Relaxed crystal structures

SrPt3Al2 (P6/mmm), relaxed in PBE:
{"group": "P6/mmm", "cell": {"a": 5.723, "c": 3.941}, "sites": [["Sr", "1a", 0, 0, 0], ["Pt", "3g", 0.5, 0, 0.5], ["Al", "2c", "1/3", "2/3", 0]]}

SrPtSn (Pnma), relaxed in PBE:
{"group": "Pnma", "cell": {"a": 7.728, "b": 4.765, "c": 8.12}, "sites": [["Sr", "4c", 0.0207, 0.25, 0.6829], ["Sn", "4c", 0.1624, 0.25, 0.0746], ["Pt", "4c", 0.298, 0.25, 0.3929]]}

Cs2SrSn4 (Cmcm), relaxed in PBE:
{"group": "Cmcm", "cell": {"a": 8.605, "b": 14.265, "c": 11.483}, "sites": [["Sr", "4a", 0, 0, 0], ["Cs", "4b", 0, 0.5, 0], ["Cs", "4c", 0, 0.7655, 0.25], ["Sn", "8g", 0.1783, 0.0634, 0.25], ["Sn", "8f", 0, 0.2166, 0.1243]]}

CsCaBi (P4/nmm), relaxed in PBE:
{"group": "P4/nmm", "origin": 2, "cell": {"a": 5.547, "c": 9.056}, "sites": [["Ca", "2a", 0.75, 0.25, 0], ["Cs", "2c", 0.25, 0.25, 0.6388], ["Bi", "2c", 0.25, 0.25, 0.1897]]}

Cs2SrMgBi2 (Pccm), relaxed in PBE:
{"group": "Pccm", "cell": {"a": 7.768, "b": 9.017, "c": 7.785}, "sites": [["Sr", "2e", 0, 0, 0.25], ["Mg", "2f", 0.5, 0, 0.25], ["Bi", "4q", 0.2787, 0.1873, 0], ["Cs", "4q", 0.2617, 0.6447, 0]]}

SrAuBi (P63mc), relaxed in PBE:
{"group": "P6_3mc", "cell": {"a": 4.894, "c": 8.815}, "sites": [["Sr", "2a", 0, 0, 0], ["Bi", "2b", "1/3", "2/3", 0.2387], ["Au", "2b", "1/3", "2/3", 0.779]]}

Cs3SrCa2Bi3 (Cmme), relaxed in PBE:
{"group": "Cmme", "cell": {"a": 7.969, "b": 23.953, "c": 9.068}, "sites": [["Sr", "4a", 0.25, 0, 0], ["Ca", "8j", 0.25, 0.1683, 0], ["Bi", "8m", 0, 0.088, 0.1946], ["Bi", "4g", 0, 0.25, 0.8128], ["Cs", "8m", 0, 0.0863, 0.6359], ["Cs", "4g", 0, 0.25, 0.3612]]}
